Relaxed structures: Pnma GdAlO3(100) on Fd-3m Si(110)

1 cell of GdAlO3(100) on 2 of Si(110), with [001] along [001]; the film is strained by +4.2% and +3.8% in the plane and −2.1% along its normal. The learned potential PET-MAD placed the film on the substrate, for up to three pairs of terminations. DFT then relaxed up to 6 Å on each side of the interface, with the rest of the substrate held and the rest of the film rigid, and the same atoms of each slab alone.

The interface (14 Al, 14 Gd, 4 H, 42 O and 48 Si atoms), relaxed in r2SCAN+rVV10:
122
Lattice="0 5.431 0 -7.6806 0 0 0 0 56" pbc="T T F"
H -7.673 2.223 7.416
H -3.832 2.223 7.416
H -5.749 4.58 7.416
H -1.909 4.58 7.416
Si -5.753 0.02 8.632
Si -1.913 0.02 8.632
Si -7.672 1.355 8.633
Si -3.832 1.355 8.633
Si -7.675 2.723 10.533
Si -3.835 2.723 10.533
Si -5.754 4.077 10.531
Si -1.914 4.077 10.531
Si -5.758 0.004 12.446
Si -1.918 0.004 12.446
Si -7.677 1.359 12.445
Si -3.836 1.359 12.445
Si -3.84 2.716 14.36
Si 0 2.716 14.36
Si -5.76 4.073 14.36
Si -1.92 4.073 14.36
Si -5.76 0 16.28
Si -1.92 0 16.28
Si -3.84 1.358 16.28
Si 0 1.358 16.28
Si -3.84 2.716 18.2
Si 0 2.716 18.2
Si -5.76 4.073 18.2
Si -1.92 4.073 18.2
Si -5.76 0 20.12
Si -1.92 0 20.12
Si -3.84 1.358 20.12
Si 0 1.358 20.12
Si -3.84 2.716 22.04
Si 0 2.716 22.04
Si -5.76 4.073 22.04
Si -1.92 4.073 22.04
Si -5.76 0 23.96
Si -1.92 0 23.96
Si -3.84 1.358 23.96
Si 0 1.358 23.96
Si -7.678 2.724 25.871
Si -3.839 2.707 25.886
Si -5.751 4.074 25.89
Si -1.926 4.074 25.891
Si -5.758 0.015 27.811
Si -1.92 0.014 27.814
Si -7.679 1.364 27.774
Si -3.838 1.385 27.832
Si -5.806 4.015 29.676
Si -1.877 4.014 29.679
Si -3.842 2.645 29.826
Si -0.001 2.554 29.779
O -5.877 4.9 31.192
O -1.807 4.9 31.195
Gd -3.843 0.689 32.143
Gd -0.003 0.9 32.294
Al -5.813 3.596 32.49
Al -1.871 3.597 32.493
O -0.002 3.284 32.648
O -3.842 3.865 32.642
O -5.581 1.876 33.138
O -2.105 1.876 33.139
O -5.971 4.779 33.865
O -1.711 4.778 33.869
Al -5.795 0.964 34.827
Al -1.891 0.964 34.828
O -0.004 1.33 34.829
O -3.841 0.654 34.92
Gd -3.843 3.817 34.88
Gd -7.68 3.709 35.018
O -5.462 2.526 35.92
O -2.215 2.533 35.924
O -6.043 5.242 36.346
O -1.653 5.239 36.355
Gd -3.849 1.031 37.272
O -7.656 3.211 37.352
Al -5.765 3.688 37.429
Al -1.925 3.688 37.428
O -3.873 4.164 37.503
Gd 0 0.916 37.583
O -5.386 2.134 38.563
O -2.274 2.168 38.557
O -1.546 4.849 38.877
O -6.116 4.884 38.881
O -0.033 1.448 39.935
Gd -3.84 3.629 39.858
Al -5.765 0.973 40.011
Al -1.924 0.971 40.011
O -3.815 0.495 40.086
Gd -0.009 3.748 40.167
O -5.413 2.491 41.144
O -2.302 2.527 41.145
O -6.143 5.243 41.462
O -1.573 5.209 41.465
Gd -3.849 1.031 42.44
O -7.656 3.211 42.52
Al -5.765 3.688 42.597
Al -1.925 3.688 42.596
O -3.873 4.164 42.671
Gd 0 0.916 42.751
O -2.258 2.1 43.649
O -5.424 2.097 43.658
O -1.588 4.846 44.08
O -6.114 4.855 44.084
Gd -3.85 3.672 44.952
Al -5.738 0.969 45.182
Al -1.954 0.968 45.181
O -0.008 1.407 45.152
O -3.846 0.506 45.252
Gd -0.007 3.794 45.363
O -5.411 2.567 46.132
O -2.286 2.565 46.129
O -6.069 5.243 46.769
O -1.624 5.241 46.767
O -0.007 3.385 47.584
Al -5.653 3.544 47.638
Al -2.04 3.544 47.636
Gd -3.846 1.018 47.655
Gd -0.006 1.216 47.846
O -3.846 4.145 47.825
O -5.651 2.003 48.618
O -2.042 2.004 48.618

The strained slab of Pnma GdAlO3(100) alone (14 Al, 14 Gd and 42 O atoms), relaxed in r2SCAN+rVV10:
70
Lattice="0 5.431 0 -7.6806 0 0 0 0 30.24" pbc="T T F"
O -5.878 5.386 6.483
O -1.808 5.386 6.486
Gd -3.843 0.764 7.278
O -0.003 3.291 7.31
Gd -0.002 0.958 7.457
Al -5.874 3.866 7.476
Al -1.811 3.866 7.479
O -3.842 3.987 7.508
O -5.491 2.185 8.366
O -2.196 2.186 8.368
O -6.092 4.862 8.97
O -1.591 4.86 8.975
Gd -3.843 3.628 9.772
O -3.841 0.592 9.928
Al -5.792 1.006 9.945
Al -1.894 1.006 9.946
O -0.004 1.432 9.891
Gd -7.679 3.726 10.159
O -5.43 2.527 11.053
O -2.246 2.536 11.056
O -6.082 5.275 11.451
O -1.613 5.273 11.46
Gd -3.848 1.057 12.381
O -7.655 3.238 12.46
Al -5.765 3.715 12.538
Al -1.925 3.715 12.537
O -3.873 4.191 12.612
Gd 0 0.943 12.692
O -5.386 2.161 13.672
O -2.274 2.195 13.665
O -6.115 4.911 13.99
O -1.546 4.876 13.986
O -0.033 1.475 15.044
Gd -3.84 3.655 14.967
Al -5.765 0.999 15.12
Al -1.924 0.998 15.12
O -3.815 0.522 15.195
Gd -0.008 3.774 15.276
O -5.412 2.517 16.253
O -2.302 2.554 16.254
O -1.573 5.235 16.574
O -6.142 5.269 16.57
Gd -3.848 1.057 17.549
O -7.655 3.238 17.628
Al -5.765 3.715 17.706
Al -1.925 3.715 17.705
O -3.873 4.191 17.78
Gd 0 0.943 17.86
O -5.424 2.123 18.767
O -2.258 2.126 18.758
O -6.114 4.881 19.193
O -1.588 4.873 19.189
Gd -3.85 3.699 20.061
Al -5.738 0.995 20.291
Al -1.954 0.995 20.29
O -0.008 1.434 20.261
O -3.845 0.533 20.361
Gd -0.007 3.821 20.472
O -5.411 2.593 21.241
O -2.286 2.592 21.238
O -6.069 5.269 21.878
O -1.624 5.268 21.876
O -0.006 3.412 22.693
Al -5.653 3.571 22.747
Al -2.04 3.57 22.745
Gd -3.846 1.045 22.764
O -3.846 4.172 22.934
Gd -0.006 1.243 22.955
O -5.65 2.03 23.727
O -2.042 2.03 23.727
